Relaxed point defects in SiC2N4 (Pn-3m)

Each is one defect in a periodic cell, named by the atoms that it adds and removes. Nearby atoms may have rearranged, and its site needn't be the most stable one. Unless it was free, the lattice is the bulk crystal's, which may come from another functional.

One interstitial F atom (C16FN32Si8, charge -1), loosely relaxed in r2SCAN:
57
Lattice="6.6413 -6.6413 -6.6413 6.6413 6.6413 -6.6413 6.6413 -6.6413 6.6413" pbc="T T T"
N 10.763 -0.588 -9.348
N 12.483 -2.721 -9.22
Si 11.642 -1.579 -8.296
N 12.769 -0.606 -7.494
N 10.627 -2.324 -7.217
C 6.794 -0.023 -6.659
C 16.619 -3.348 -6.586
C 9.934 -3.008 -6.485
N 13.98 -6.032 -6.114
N 7.501 0.754 -6.064
F 9.695 -5.964 -5.999
N 7.27 -5.933 -5.982
N 15.827 -4.007 -5.958
N 9.255 2.855 -5.832
N 9.213 -3.595 -5.724
Si 8.56 -5.108 -5.118
Si 14.864 -5.062 -5.066
Si 8.337 1.739 -4.982
N 7.308 -4.168 -4.167
N 15.826 -6.025 -4.076
N 13.799 -4.168 -4.12
N 9.34 0.795 -4.012
N 7.228 2.563 -4.013
N 9.182 -5.785 -3.623
C 6.541 -3.542 -3.512
C 16.616 -6.625 -3.388
C 13.116 -3.448 -3.432
C 9.987 0.062 -3.303
C 6.55 3.261 -3.299
C 3.397 0.051 -3.226
C 9.925 -6.535 -3.051
N 5.686 -2.932 -2.86
N 12.407 -2.746 -2.757
N 12.524 -9.267 -2.669
N 10.637 -0.653 -2.583
N 4.172 -0.639 -2.62
N 10.641 -7.266 -2.388
Si 5.087 -1.812 -1.802
Si 11.64 -1.679 -1.689
Si 11.654 -8.307 -1.583
N 6.329 -0.998 -0.968
N 12.776 -0.803 -0.849
N 4.092 -2.566 -0.655
N 10.768 -9.325 -0.564
N 12.755 -7.447 -0.633
N 10.67 -2.576 -0.634
C 6.809 -0.188 -0.21
C 6.808 -6.637 -0.067
C 10.01 -3.292 0.075
C 3.356 -3.189 0.062
N 7.519 -6.042 0.708
N 9.358 -3.996 0.809
Si 8.351 -4.989 1.726
N 7.24 -4.034 2.56
N 9.264 -5.871 2.825
C 6.576 -3.33 3.282
C 6.715 -6.683 6.553

One interstitial F atom (C16FN32Si8, charge +1), loosely relaxed in r2SCAN:
57
Lattice="6.6413 -6.6413 -6.6413 6.6413 6.6413 -6.6413 6.6413 -6.6413 6.6413" pbc="T T T"
N 10.792 -0.767 -9.47
N 12.675 -2.773 -9.362
Si 11.742 -1.711 -8.448
N 12.727 -0.728 -7.503
N 10.715 -2.608 -7.431
C 16.558 -3.293 -6.836
C 10.048 -3.254 -6.674
C 9.97 3.071 -6.551
C 13.139 -6.589 -6.51
N 15.901 -3.975 -6.089
N 6.974 -5.312 -6.011
N 13.889 -5.854 -5.916
N 9.383 -3.922 -5.906
N 7.349 0.344 -5.93
N 9.339 2.272 -5.901
Si 15.016 -4.959 -5.046
Si 8.322 1.321 -4.958
Si 8.32 -4.708 -4.912
N 8.877 -6.146 -4.281
N 16.054 -5.977 -4.199
N 9.27 0.299 -3.977
N 7.366 2.283 -3.962
N 14.178 -3.974 -3.944
N 7.541 -3.706 -3.852
C 9.686 -6.689 -3.536
C 16.734 -6.689 -3.499
C 6.7 3.078 -3.344
C 13.553 -3.305 -3.169
C 6.72 -3.134 -3.158
C 10.019 -0.264 -3.229
N 12.516 -9.061 -2.921
N 10.456 -7.249 -2.812
N 5.941 -2.548 -2.462
N 10.772 -0.845 -2.469
N 12.953 -2.614 -2.366
N 3.811 -0.794 -2.444
Si 11.511 -8.213 -1.873
Si 11.757 -1.807 -1.547
Si 4.855 -1.686 -1.474
N 10.58 -9.27 -0.956
N 12.398 -7.184 -0.878
N 3.969 -2.784 -0.563
N 12.642 -0.591 -0.546
N 10.965 -2.745 -0.435
N 5.722 -0.669 -0.449
C 6.721 -6.677 -0.104
C 13.198 -6.743 -0.084
C 13.153 -12.999 0.043
F 12.86 -10.834 0.133
C 10.157 -3.428 0.166
N 7.368 -5.982 0.641
N 9.383 -4.11 0.777
Si 8.284 -5.036 1.686
N 7.268 -4.01 2.552
N 9.126 -6.015 2.764
C 6.571 -3.222 3.143
C 9.802 -6.721 3.472

One interstitial F atom (C16FN32Si8, atomic moments summing to 0.7 μB), loosely relaxed in r2SCAN:
57
Lattice="6.6413 -6.6413 -6.6413 6.6413 6.6413 -6.6413 6.6413 -6.6413 6.6413" pbc="T T T"
C 13.227 -3.289 -9.958
N 10.761 -0.517 -9.342
N 12.487 -2.657 -9.244
Si 11.656 -1.518 -8.322
N 12.746 -0.575 -7.452
N 10.626 -2.317 -7.255
C 19.878 -6.605 -6.637
C 9.921 -3.071 -6.618
C 6.765 0.009 -6.615
C 16.612 -3.347 -6.547
F 9.562 -6.161 -6.156
N 13.959 -6.021 -6.117
N 9.189 -3.768 -5.962
N 7.457 0.779 -5.994
N 7.09 -5.83 -5.852
N 15.794 -3.99 -5.936
N 9.317 2.792 -5.887
Si 8.574 -5.218 -5.216
Si 14.82 -5.043 -5.051
Si 8.348 1.763 -4.963
N 13.725 -4.164 -4.125
N 15.75 -6.025 -4.046
N 7.652 -4.038 -4.046
N 9.324 0.821 -3.974
N 7.305 2.697 -4.03
N 9.154 -5.982 -3.762
C 6.756 -3.48 -3.468
C 16.575 -6.593 -3.374
C 13.113 -3.423 -3.393
C 13.221 -9.977 -3.298
C 3.404 -0.036 -3.314
C 9.976 0.072 -3.286
C 9.892 -6.647 -3.079
N 5.832 -2.924 -2.89
N 4.177 -0.796 -2.78
N 12.477 -2.697 -2.671
N 12.513 -9.25 -2.644
N 10.627 -0.667 -2.593
N 10.595 -7.301 -2.339
Si 5.102 -1.803 -1.812
Si 11.623 -1.652 -1.655
Si 11.66 -8.32 -1.528
N 6.299 -0.962 -0.988
N 4.165 -2.731 -0.78
N 12.698 -0.724 -0.771
N 12.734 -7.408 -0.606
N 10.652 -2.562 -0.622
N 10.798 -9.34 -0.5
C 6.788 -0.165 -0.218
C 6.793 -6.592 -0.042
C 3.416 -3.294 -0.018
C 10.006 -3.261 0.116
N 7.508 -5.973 0.708
N 9.364 -3.948 0.875
Si 8.353 -4.963 1.753
N 7.265 -4.061 2.665
N 9.279 -5.911 2.801

One interstitial Mg atom (C16MgN32Si8, charge +2), loosely relaxed in r2SCAN:
57
Lattice="6.6413 -6.6413 -6.6413 6.6413 6.6413 -6.6413 6.6413 -6.6413 6.6413" pbc="T T T"
N 12.55 -2.383 -9.531
N 10.528 -0.488 -9.478
Si 11.616 -1.394 -8.56
N 12.531 -0.405 -7.572
N 10.642 -2.42 -7.539
C 10.265 -3.224 -6.753
C 9.998 3.115 -6.837
C 6.975 -6.551 -6.557
C 16.28 -3.414 -6.537
C 6.597 -0.172 -6.456
N 9.278 2.502 -6.09
N 7.863 -5.964 -5.97
N 15.382 -3.987 -5.953
N 13.268 -5.878 -5.878
N 10.001 -4.098 -5.899
N 7.322 0.564 -5.836
Si 8.767 -4.968 -4.997
Mg 11.621 -5 -4.997
Si 14.491 -4.994 -4.978
Si 8.303 1.657 -4.991
N 9.975 -5.874 -4.096
N 13.254 -4.113 -4.088
N 7.335 2.765 -4.147
N 15.374 -5.996 -3.991
N 7.885 -3.964 -4.01
N 9.28 0.805 -3.9
C 6.623 3.504 -3.516
C 16.284 -6.559 -3.416
C 6.977 -3.399 -3.433
C 10.221 -6.731 -3.22
C 12.98 -3.242 -3.234
C 9.996 0.196 -3.146
N 6.097 -2.824 -2.851
N 4.078 -0.937 -2.905
N 12.587 -2.442 -2.451
N 12.498 -9.514 -2.41
N 10.576 -7.522 -2.409
N 10.716 -0.406 -2.375
Si 5.01 -1.923 -1.928
Si 11.574 -8.546 -1.407
Si 11.644 -1.403 -1.407
N 4.082 -2.923 -0.959
N 5.969 -0.896 -0.889
N 10.512 -9.477 -0.483
N 12.757 -0.503 -0.509
N 12.508 -7.564 -0.428
N 10.716 -2.377 -0.415
C 6.612 -6.435 -0.171
C 6.358 -0.102 -0.098
C 9.993 -3.134 0.199
N 7.329 -5.817 0.574
N 9.276 -3.876 0.821
Si 8.3 -4.968 1.673
N 9.274 -6.063 2.528
N 7.321 -4.114 2.76
C 9.995 -6.814 3.134
C 6.592 -3.491 3.49

One interstitial Mg atom (C16MgN32Si8, charge +1, atomic moments summing to 0.3 μB), loosely relaxed in r2SCAN:
57
Lattice="6.6413 -6.6413 -6.6413 6.6413 6.6413 -6.6413 6.6413 -6.6413 6.6413" pbc="T T T"
N 10.649 -0.711 -9.294
N 12.501 -2.771 -9.234
Si 11.573 -1.712 -8.302
N 10.513 -2.625 -7.322
N 12.556 -0.784 -7.299
C 9.859 -3.373 -6.65
Mg 10.005 -6.624 -6.597
C 13.117 -6.411 -6.631
C 13.282 -0.09 -6.626
C 19.673 -6.446 -6.397
N 9.29 2.639 -6.106
N 13.914 -5.79 -5.994
N 9.237 -4.235 -6.038
N 7.326 0.716 -5.989
N 15.945 -3.947 -5.86
N 6.903 -5.692 -5.584
Si 8.312 1.712 -5.055
Si 8.25 -4.988 -4.867
Si 14.934 -4.905 -4.921
N 9.363 -6.268 -4.426
N 9.312 0.773 -4.081
N 7.376 2.755 -4.115
N 15.814 -6.016 -4.02
N 13.941 -3.964 -3.942
N 7.778 -4 -3.583
C 3.564 -0.16 -3.562
C 9.953 -6.84 -3.494
C 6.616 3.313 -3.355
C 16.554 -6.68 -3.333
C 9.989 0.091 -3.347
C 13.325 -3.205 -3.227
N 4.375 -0.913 -3.045
C 7.046 -3.301 -2.913
N 12.642 -9.291 -2.711
N 10.582 -7.469 -2.697
N 10.668 -0.591 -2.618
N 12.718 -2.449 -2.508
N 6.38 -2.602 -2.178
Si 11.677 -8.357 -1.697
Si 5.1 -1.611 -1.701
Si 11.618 -1.541 -1.596
N 12.588 -7.249 -0.825
N 10.759 -9.324 -0.673
N 10.631 -2.569 -0.697
N 3.935 -2.374 -0.714
N 5.542 -0.334 -0.586
N 12.473 -0.53 -0.534
C 13.281 -6.592 -0.083
C 3.321 -3.244 -0.106
C 10.026 -9.956 0.049
C 9.959 -3.311 -0.02
N 9.276 -4.053 0.644
N 7.365 -6.04 0.69
Si 8.378 -5.077 1.638
N 9.429 -6.076 2.517
N 7.446 -4.162 2.716
C 6.723 -3.408 3.32

One interstitial Mg atom (C16MgN32Si8), loosely relaxed in r2SCAN:
57
Lattice="6.6413 -6.6413 -6.6413 6.6413 6.6413 -6.6413 6.6413 -6.6413 6.6413" pbc="T T T"
C 10.084 -0.07 -9.906
C 13.303 -3.388 -9.744
N 10.722 -0.738 -9.128
N 12.583 -2.776 -8.989
Si 11.6 -1.736 -8.085
N 10.506 -2.634 -7.157
N 12.555 -0.786 -7.061
C 9.724 -3.265 -6.486
C 13.256 -0.036 -6.421
N 14.52 -6.198 -6.292
N 7.368 -6.151 -6.114
N 7.344 0.883 -5.985
N 16.174 -4.027 -5.93
N 8.955 -3.897 -5.795
N 9.329 2.796 -5.806
Mg 11.402 -5.92 -5.515
Si 15.184 -5.14 -5.141
Si 7.961 -5.023 -5.008
Si 8.342 1.744 -4.924
N 13.963 -4.307 -4.315
N 6.659 -4.189 -4.34
N 9.302 0.654 -4.055
N 16.092 -6.032 -4.036
N 7.385 2.628 -3.843
N 8.757 -5.832 -3.738
C 13.333 -3.577 -3.579
C 6.097 -3.453 -3.562
C 13.228 -9.679 -3.428
C 10.009 -0.113 -3.444
C 9.567 -6.506 -3.135
C 3.33 0.228 -3.119
N 12.648 -2.879 -2.872
N 12.497 -8.913 -2.838
N 5.455 -2.741 -2.83
N 10.717 -0.888 -2.844
N 10.345 -7.169 -2.491
N 4.054 -0.415 -2.391
Si 11.69 -1.887 -1.887
Si 11.56 -8.063 -1.714
Si 5.013 -1.608 -1.668
N 6.446 -0.932 -1.042
N 10.72 -2.842 -0.885
N 12.703 -0.93 -0.928
N 12.544 -7.017 -0.822
N 10.815 -9.162 -0.673
N 4.138 -2.397 -0.452
C 7.12 -0.225 -0.319
C 13.334 -0.21 -0.191
C 13.266 -6.397 -0.074
C 9.999 -3.421 -0.105
C 10.162 -9.916 0.007
C 3.408 -3.138 0.17
N 9.283 -4.011 0.669
N 7.314 -5.939 0.875
Si 8.291 -4.866 1.74
N 7.315 -3.778 2.595
N 9.247 -5.736 2.831

One interstitial Ag atom (AgC16N32Si8, charge +1), loosely relaxed in r2SCAN:
57
Lattice="6.6413 -6.6413 -6.6413 6.6413 6.6413 -6.6413 6.6413 -6.6413 6.6413" pbc="T T T"
C 13.288 -3.237 -10.042
N 10.734 -0.486 -9.453
N 12.583 -2.524 -9.365
Si 11.62 -1.503 -8.445
N 10.509 -2.439 -7.533
N 12.557 -0.58 -7.404
C 10.083 -3.249 -6.758
C 10.025 3.225 -6.726
C 6.792 -6.57 -6.564
C 6.609 -0.06 -6.582
C 16.483 -3.412 -6.524
N 7.646 -5.966 -5.957
N 13.626 -5.939 -5.95
N 9.704 -4.098 -5.957
N 9.3 2.577 -6.015
N 15.601 -3.98 -5.921
N 7.335 0.646 -5.93
Ag 11.645 -5.091 -5.02
Si 8.595 -4.989 -4.998
Si 14.685 -5.003 -4.974
Si 8.314 1.658 -4.997
N 9.674 -5.939 -4.058
N 7.352 2.694 -4.073
N 15.607 -5.999 -4.006
N 13.571 -4.098 -4.035
N 7.723 -3.956 -4.019
N 9.28 0.719 -3.98
C 16.493 -6.565 -3.405
C 6.821 -3.394 -3.44
C 3.386 -0.049 -3.36
C 13.244 -10.015 -3.252
C 9.993 0.071 -3.255
C 10.024 -6.752 -3.208
C 13.182 -3.258 -3.228
N 5.923 -2.832 -2.871
N 4.121 -0.755 -2.708
N 12.505 -9.34 -2.571
N 12.742 -2.456 -2.454
N 10.707 -0.579 -2.527
N 10.418 -7.536 -2.389
Si 5.057 -1.834 -1.826
Si 11.567 -8.452 -1.5
Si 11.655 -1.524 -1.514
N 6.204 -0.955 -0.9
N 4.112 -2.765 -0.798
N 12.52 -7.406 -0.6
N 10.713 -2.547 -0.575
N 10.723 -9.489 -0.475
N 12.581 -0.528 -0.522
C 6.619 -0.142 -0.12
C 6.638 -6.572 -0.041
C 9.998 -3.257 0.094
N 7.357 -5.929 0.682
N 9.285 -3.964 0.76
Si 8.315 -4.98 1.697
N 9.295 -5.979 2.641
N 7.337 -4.041 2.704

One interstitial Ag atom (AgC16N32Si8, charge +3), loosely relaxed in r2SCAN:
57
Lattice="6.6413 -6.6413 -6.6413 6.6413 6.6413 -6.6413 6.6413 -6.6413 6.6413" pbc="T T T"
N 12.656 -2.473 -9.462
N 10.618 -0.6 -9.526
Si 11.595 -1.553 -8.546
N 10.564 -2.621 -7.67
N 12.446 -0.589 -7.461
C 10.123 -3.398 -6.878
C 13.138 0.087 -6.735
C 6.724 -0.09 -6.526
C 6.832 -6.673 -6.448
C 16.402 -3.294 -6.437
N 13.502 -5.744 -6.056
N 9.749 -4.249 -6.062
N 9.426 2.584 -6.004
N 7.479 0.627 -5.92
N 7.694 -6.121 -5.801
N 15.534 -3.842 -5.795
Si 8.604 -4.978 -4.992
Ag 11.624 -5.025 -4.971
Si 14.634 -4.992 -4.986
Si 8.441 1.661 -4.988
N 15.561 -6.129 -4.192
N 7.701 -3.824 -4.195
N 7.462 2.694 -4.073
N 9.416 0.737 -3.963
N 9.729 -5.73 -3.912
N 13.507 -4.248 -3.904
C 16.415 -6.678 -3.531
C 6.834 -3.278 -3.548
C 6.736 3.424 -3.447
C 13.13 -10.008 -3.225
C 10.109 0.064 -3.239
C 10.085 -6.564 -3.07
C 13.145 -3.401 -3.08
N 5.976 -2.72 -2.915
N 3.965 -0.821 -2.825
N 12.418 -9.329 -2.522
N 10.812 -0.611 -2.523
N 10.508 -7.326 -2.253
N 12.716 -2.626 -2.279
Si 5.015 -1.765 -1.921
Si 11.567 -8.396 -1.409
Si 11.663 -1.562 -1.426
N 6.069 -0.709 -1.057
N 4.166 -2.719 -0.825
N 12.617 -7.465 -0.492
N 10.618 -2.5 -0.509
N 10.62 -9.375 -0.424
N 12.62 -0.595 -0.44
C 6.499 0.059 -0.25
C 3.469 -3.388 -0.097
C 9.875 -3.22 0.121
N 7.176 -5.878 0.64
N 9.125 -3.922 0.749
Si 8.156 -4.963 1.667
N 9.142 -6.001 2.569
N 7.192 -4.042 2.704
C 9.877 -6.724 3.192

One interstitial Ag atom (AgC16N32Si8, charge -1), loosely relaxed in r2SCAN:
57
Lattice="6.6413 -6.6413 -6.6413 6.6413 6.6413 -6.6413 6.6413 -6.6413 6.6413" pbc="T T T"
C 13.203 -3.19 -10.077
N 12.478 -2.468 -9.434
N 10.46 -0.58 -9.334
Si 11.5 -1.503 -8.449
N 12.499 -0.55 -7.474
N 10.58 -2.536 -7.43
C 9.928 3.222 -6.791
C 6.71 -6.42 -6.617
C 10.178 -3.336 -6.638
C 16.376 -3.456 -6.543
C 6.565 -0.107 -6.517
N 14.391 -6.397 -6.295
N 7.636 -5.804 -6.13
N 9.212 2.585 -6.052
N 15.568 -4.067 -5.915
N 7.264 0.646 -5.879
N 9.844 -4.177 -5.803
Ag 12.054 -4.808 -5.139
Si 8.565 -4.986 -4.996
Si 14.418 -4.997 -4.956
Si 8.252 1.689 -4.997
N 7.643 -3.857 -4.164
N 7.285 2.745 -4.094
N 9.225 0.798 -3.951
N 9.293 -6.071 -3.933
N 15.381 -6.032 -3.902
N 14.411 -3.62 -3.592
C 6.723 -3.368 -3.539
C 16.236 -6.615 -3.313
C 13.237 -10.051 -3.222
C 9.954 -6.772 -3.198
C 9.925 0.116 -3.237
C 13.605 -2.984 -2.974
N 5.805 -2.87 -2.941
N 4.02 -0.791 -2.77
N 12.547 -9.408 -2.471
N 10.581 -7.48 -2.455
N 10.627 -0.567 -2.537
N 12.756 -2.338 -2.357
Si 5.009 -1.822 -1.852
Si 11.531 -8.494 -1.47
Si 11.641 -1.47 -1.516
N 6.116 -0.99 -0.964
N 4.004 -2.787 -0.882
N 10.576 -9.483 -0.548
N 12.505 -7.51 -0.494
N 10.66 -2.457 -0.545
N 12.425 -0.364 -0.474
C 6.954 -0.371 -0.304
C 6.571 -6.538 -0.11
C 9.944 -3.189 0.089
N 7.285 -5.874 0.6
N 9.231 -3.932 0.725
Si 8.267 -4.967 1.638
N 9.232 -6.015 2.538
N 7.29 -4.063 2.676
C 9.945 -6.731 3.204

One interstitial Ag atom (AgC16N32Si8, charge -3), loosely relaxed in r2SCAN:
57
Lattice="6.6413 -6.6413 -6.6413 6.6413 6.6413 -6.6413 6.6413 -6.6413 6.6413" pbc="T T T"
C 13.286 -3.028 -10.251
N 12.605 -2.224 -9.668
N 10.597 -0.33 -9.636
Si 11.563 -1.293 -8.664
N 10.722 -2.292 -7.659
N 12.6 -0.28 -7.737
C 9.863 -2.927 -7.032
C 9.959 3.031 -6.938
C 6.998 -6.454 -6.465
C 16.25 -3.516 -6.459
N 14.177 -6.396 -6.396
N 9.07 -3.565 -6.399
C 6.639 -0.289 -6.351
N 9.273 2.424 -6.138
N 7.967 -5.951 -5.975
N 15.287 -4.014 -5.954
N 7.322 0.513 -5.745
Si 9.106 -4.978 -4.993
Ag 11.622 -4.981 -4.991
Si 14.138 -4.988 -4.984
Si 8.3 1.663 -4.986
N 7.325 2.814 -4.223
N 15.271 -5.972 -4.004
N 7.965 -4.003 -4.013
N 9.28 0.902 -3.839
N 9.069 -6.393 -3.59
N 14.17 -3.582 -3.57
C 16.239 -6.467 -3.504
C 6.997 -3.506 -3.515
C 13.277 -10.229 -3.047
N 5.995 -3.001 -3.009
N 4.01 -1.085 -3.031
C 9.96 0.295 -3.035
C 9.848 -7.021 -2.93
C 13.387 -2.926 -2.943
N 12.587 -9.647 -2.251
N 10.684 -7.642 -2.26
N 12.545 -2.264 -2.321
N 10.64 -0.281 -2.225
Si 5.046 -2.028 -2.031
Si 11.55 -8.659 -1.295
Si 11.687 -1.291 -1.305
N 4.003 -3.033 -1.101
N 5.905 -1.042 -1.029
C 6.751 -0.398 -0.393
N 10.606 -9.653 -0.332
N 12.596 -7.738 -0.285
C 6.644 -6.346 -0.29
N 10.656 -2.241 -0.307
N 12.636 -0.323 -0.32
C 9.971 -3.039 0.279
N 7.33 -5.739 0.51
N 9.289 -3.836 0.894
Si 8.303 -4.975 1.661
N 9.271 -6.123 2.435
N 7.324 -4.198 2.799
C 9.961 -6.923 3.036

One interstitial Ag atom (AgC16N32Si8, charge -2, atomic moments summing to 0.5 μB), loosely relaxed in r2SCAN:
57
Lattice="6.6413 -6.6413 -6.6413 6.6413 6.6413 -6.6413 6.6413 -6.6413 6.6413" pbc="T T T"
C 13.189 -3.186 -10.06
N 12.471 -2.461 -9.425
N 10.476 -0.586 -9.356
Si 11.436 -1.564 -8.386
N 12.465 -0.527 -7.481
N 10.685 -2.61 -7.348
C 9.931 3.241 -6.771
C 9.832 -3.267 -6.691
C 6.696 -6.413 -6.588
C 16.424 -3.464 -6.53
C 6.587 -0.097 -6.522
N 14.434 -6.42 -6.344
N 7.629 -5.816 -6.102
N 9.212 2.618 -6.021
N 15.642 -4.091 -5.887
N 7.281 0.652 -5.877
N 9.947 -4.202 -5.768
Ag 12.067 -4.672 -5.309
Si 8.621 -4.96 -5.016
Si 14.427 -5.005 -4.971
Si 8.249 1.708 -4.979
N 7.617 -3.88 -4.166
N 7.277 2.741 -4.078
N 9.24 0.804 -3.958
N 9.243 -6.083 -3.898
N 15.357 -6.058 -3.901
N 14.42 -3.613 -3.57
C 6.69 -3.396 -3.559
C 16.229 -6.636 -3.317
C 13.249 -10.048 -3.23
C 9.94 -6.769 -3.187
C 9.935 0.12 -3.238
C 13.613 -2.979 -2.953
N 5.749 -2.905 -2.977
N 4.018 -0.785 -2.76
N 12.556 -9.396 -2.49
N 10.593 -7.475 -2.455
N 10.633 -0.562 -2.532
N 12.769 -2.328 -2.325
Si 5.016 -1.839 -1.869
Si 11.546 -8.478 -1.482
Si 11.648 -1.454 -1.496
N 6.148 -1.028 -0.994
N 4.008 -2.776 -0.868
N 10.608 -9.473 -0.546
N 12.525 -7.49 -0.511
N 10.655 -2.457 -0.545
N 12.393 -0.345 -0.44
C 6.988 -0.396 -0.34
C 6.549 -6.538 -0.117
C 9.944 -3.199 0.082
N 7.284 -5.884 0.596
N 9.236 -3.957 0.708
Si 8.26 -4.982 1.624
N 9.239 -6.008 2.537
N 7.297 -4.067 2.668
C 9.947 -6.724 3.21

One interstitial Ag atom (AgC16N32Si8, atomic moments summing to 0.4 μB), loosely relaxed in r2SCAN:
57
Lattice="6.6413 -6.6413 -6.6413 6.6413 6.6413 -6.6413 6.6413 -6.6413 6.6413" pbc="T T T"
C 13.302 -3.483 -9.773
C 10.175 -0.065 -9.846
N 10.815 -0.775 -9.109
N 12.6 -2.888 -8.988
Si 11.644 -1.829 -8.086
N 10.526 -2.718 -7.182
N 12.62 -0.943 -7.028
C 9.796 -3.402 -6.506
C 13.301 -0.162 -6.406
N 14.583 -6.038 -6.171
N 7.365 0.921 -6.125
N 7.1 -6.001 -6.032
N 9.071 -4.086 -5.821
N 16.359 -3.979 -5.815
N 9.336 2.83 -5.807
Ag 11.616 -5.72 -5.072
Si 7.961 -5.029 -4.96
Si 15.315 -5.038 -5.023
Si 8.34 1.726 -5.005
N 14.158 -4.139 -4.178
N 9.287 0.596 -4.18
N 6.889 -4.016 -4.139
N 16.183 -5.985 -3.938
N 7.359 2.54 -3.898
N 8.738 -6.017 -3.821
C 13.253 -9.715 -3.51
C 13.455 -3.445 -3.48
C 9.971 -0.165 -3.538
C 6.278 -3.301 -3.382
C 9.569 -6.652 -3.207
C 3.355 0.27 -3.093
N 12.54 -8.937 -2.919
N 10.653 -0.948 -2.92
N 12.736 -2.76 -2.794
N 5.62 -2.595 -2.655
N 10.313 -7.323 -2.528
N 4.072 -0.333 -2.329
Si 11.637 -1.849 -1.882
Si 11.614 -8.104 -1.777
Si 5.036 -1.471 -1.538
N 12.576 -6.964 -0.983
N 10.679 -2.89 -0.96
N 12.486 -0.81 -0.859
N 6.353 -0.708 -0.802
N 10.991 -9.192 -0.647
N 4.112 -2.276 -0.381
C 13.29 -6.359 -0.217
C 9.976 -3.482 -0.175
C 13.115 -0.089 -0.122
C 7.098 -0.032 -0.128
C 10.332 -9.904 0.073
C 3.401 -3.059 0.207
N 9.276 -4.098 0.591
N 7.343 -6.047 0.882
Si 8.307 -4.926 1.695
N 7.32 -3.826 2.507
N 9.279 -5.734 2.815

One interstitial Ag atom (AgC16N32Si8, charge +2, atomic moments summing to 0.8 μB), loosely relaxed in r2SCAN:
57
Lattice="6.6413 -6.6413 -6.6413 6.6413 6.6413 -6.6413 6.6413 -6.6413 6.6413" pbc="T T T"
N 12.649 -2.501 -9.451
N 10.629 -0.606 -9.53
Si 11.607 -1.554 -8.541
N 10.58 -2.605 -7.658
N 12.449 -0.598 -7.445
C 10.129 -3.379 -6.866
C 13.141 0.079 -6.719
C 6.72 -0.076 -6.528
C 6.814 -6.671 -6.445
C 16.423 -3.29 -6.443
N 9.744 -4.223 -6.053
N 13.506 -5.76 -6.037
N 9.423 2.591 -6.005
N 7.478 0.636 -5.921
N 7.674 -6.112 -5.799
N 15.558 -3.847 -5.803
Si 8.608 -4.98 -4.996
Ag 11.616 -5.019 -4.972
Si 14.642 -4.987 -4.988
Si 8.443 1.664 -4.992
N 15.574 -6.121 -4.185
N 7.68 -3.842 -4.191
N 7.467 2.681 -4.065
N 9.407 0.736 -3.966
N 9.721 -5.748 -3.92
N 13.513 -4.237 -3.92
C 16.427 -6.678 -3.527
C 6.818 -3.289 -3.543
C 6.734 3.403 -3.438
C 13.138 -10.01 -3.235
C 10.097 0.059 -3.245
C 10.09 -6.577 -3.085
C 13.139 -3.397 -3.1
N 5.965 -2.721 -2.914
N 3.966 -0.802 -2.814
N 12.43 -9.33 -2.528
N 10.8 -0.618 -2.529
N 10.525 -7.339 -2.272
N 12.7 -2.622 -2.301
Si 5.011 -1.758 -1.917
Si 11.58 -8.391 -1.422
Si 11.662 -1.563 -1.439
N 6.051 -0.718 -1.031
N 4.164 -2.707 -0.82
N 12.61 -7.445 -0.497
N 10.626 -2.513 -0.523
N 10.638 -9.362 -0.425
N 12.605 -0.6 -0.434
C 6.491 0.049 -0.225
C 3.466 -3.379 -0.094
C 9.88 -3.227 0.108
N 7.18 -5.883 0.65
N 9.127 -3.926 0.736
Si 8.165 -4.962 1.661
N 9.133 -5.992 2.581
N 7.195 -4.047 2.694
C 9.872 -6.711 3.203

One interstitial O atom (C16N32OSi8, charge -2), loosely relaxed in r2SCAN:
57
Lattice="6.6413 -6.6413 -6.6413 6.6413 6.6413 -6.6413 6.6413 -6.6413 6.6413" pbc="T T T"
C 13.24 -0.039 -13.201
C 13.211 -3.186 -10.041
N 12.467 -2.495 -9.389
N 10.425 -0.674 -9.286
Si 11.454 -1.632 -8.35
N 10.591 -2.686 -7.395
N 12.38 -0.595 -7.39
C 13.2 -6.368 -6.741
C 9.851 -3.363 -6.698
C 6.735 0.042 -6.703
C 13.164 -0.012 -6.683
N 14.003 -5.6 -6.263
N 9.107 -4.026 -6.035
N 7.377 0.806 -5.999
N 7.184 -5.908 -5.858
N 9.361 2.703 -5.871
N 16.173 -3.994 -5.77
Si 14.914 -4.844 -5.061
Si 8.29 1.753 -4.979
Si 8.384 -5.112 -4.871
N 13.977 -3.766 -4.163
O 11.55 -6.062 -4.105
N 7.29 2.759 -4.069
N 9.246 -6.112 -3.981
N 15.568 -6.019 -4.026
N 7.392 -4.001 -3.961
N 9.195 0.787 -3.923
C 10.489 -6.516 -3.577
C 13.191 -3.182 -3.462
C 16.332 -6.656 -3.341
C 6.827 -3.272 -3.203
C 9.899 0.123 -3.203
N 12.432 -2.536 -2.78
N 4.1 -0.862 -2.79
N 12.73 -9.306 -2.612
N 10.5 -7.448 -2.572
N 10.595 -0.526 -2.46
N 6.288 -2.509 -2.409
Si 11.639 -8.241 -1.76
Si 5.089 -1.631 -1.647
Si 11.584 -1.632 -1.642
N 12.758 -7.354 -0.754
N 4.122 -2.652 -0.711
N 10.588 -2.66 -0.746
N 5.776 -0.458 -0.655
N 10.926 -9.334 -0.613
N 12.643 -0.836 -0.627
C 9.957 -3.445 -0.084
C 3.415 -3.282 0.036
C 10.206 -9.969 0.101
N 9.332 -4.235 0.58
N 7.276 -6.061 0.69
Si 8.301 -5.085 1.61
N 7.42 -4.025 2.541
N 9.243 -6.1 2.582
C 9.995 -6.79 3.225
C 6.74 -3.339 3.288
